Relaxed crystal structures

LuF3 (P-3c1), relaxed in r2SCAN:
{"group": "P-3c1", "cell": {"a": 6.658, "c": 6.846}, "sites": [["Lu", "6f", 0.3469, 0, 0.25], ["F", "2a", 0, 0, 0.25], ["F", "4d", "1/3", "2/3", 0.1821], ["F", "12g", 0.0704, 0.3757, 0.9218]]}

LuF3 (Pnma), relaxed in r2SCAN:
{"group": "Pnma", "cell": {"a": 6.086, "b": 6.75, "c": 4.514}, "sites": [["Lu", "4c", 0.3673, 0.25, 0.0477], ["F", "4c", 0.5294, 0.25, 0.6133], ["F", "8d", 0.1646, 0.0626, 0.3593]]}

LuZrF7 (P21), relaxed in r2SCAN:
{"group": "P2_1", "cell": {"a": 5.959, "b": 5.716, "c": 8.137, "beta": 103.24}, "sites": [["Lu", "2a", 0.1501, 0.25, 0.1866], ["Zr", "2a", 0.3178, 0.2437, 0.7264], ["F", "2a", 0.3648, 0.2441, 0.9786], ["F", "2a", 0.2657, 0.2486, 0.4741], ["F", "2a", 0.5742, 0.4824, 0.7461], ["F", "2a", 0.0688, 0.4866, 0.7083], ["F", "2a", 0.0999, 0.9691, 0.7104], ["F", "2a", 0.5697, 0.0045, 0.7366], ["F", "2a", 0.9699, 0.0352, 0.9853]]}

LiLuF4 (I41/a), relaxed in r2SCAN:
{"group": "I4_1/a", "origin": 2, "cell": {"a": 5.11, "c": 10.511}, "sites": [["Li", "4a", 0, 0.25, 0.125], ["Lu", "4b", 0, 0.25, 0.625], ["F", "16f", 0.1665, 0.967, 0.2058]]}

LuGaF6 (R-3), relaxed in r2SCAN:
{"group": "R-3", "cell": {"a": 5.356, "c": 13.98}, "sites": [["Ga", "3a", 0, 0, 0], ["Lu", "3b", 0, 0, 0.5], ["F", "18f", 0.2566, 0.3103, 0.0783]]}

LuInF6 (R-3), relaxed in r2SCAN:
{"group": "R-3", "cell": {"a": 5.725, "c": 14.609}, "sites": [["In", "3a", 0, 0, 0], ["Lu", "3b", 0, 0, 0.5], ["F", "18f", 0.2436, 0.3283, 0.0823]]}

TlLuF6 (R-3), relaxed in r2SCAN:
{"group": "R-3", "cell": {"a": 5.599, "c": 15.111}, "sites": [["Tl", "3a", 0, 0, 0], ["Lu", "3b", 0, 0, 0.5], ["F", "18f", 0.2831, 0.3354, 0.0843]]}

LuAlF6 (R-3), relaxed in r2SCAN:
{"group": "R-3", "cell": {"a": 5.349, "c": 13.648}, "sites": [["Al", "3a", 0, 0, 0], ["Lu", "3b", 0, 0, 0.5], ["F", "18f", 0.2344, 0.3032, 0.0765]]}

LuInF6 (Pmn21), relaxed in r2SCAN:
{"group": "Pmn2_1", "cell": {"a": 6.737, "b": 5.863, "c": 4.674}, "sites": [["Lu", "2a", 0, 0.1196, 0.048], ["In", "2a", 0, 0.612, 0.4702], ["F", "2a", 0, 0.2798, 0.6258], ["F", "2a", 0, 0.7895, 0.8568], ["F", "4b", 0.1854, 0.9026, 0.3503], ["F", "4b", 0.1839, 0.4223, 0.1613]]}

LuInF6 (P21/m), relaxed in r2SCAN:
{"group": "P2_1/m", "cell": {"a": 5.84, "b": 6.756, "c": 4.703, "beta": 90.59}, "sites": [["Lu", "2e", 0.3641, 0.25, 0.0357], ["In", "2e", 0.8674, 0.25, 0.4591], ["F", "2e", 0.54, 0.25, 0.6282], ["F", "2e", 0.0309, 0.25, 0.8543], ["F", "4f", 0.1571, 0.0675, 0.3413], ["F", "4f", 0.6668, 0.0642, 0.1572]]}
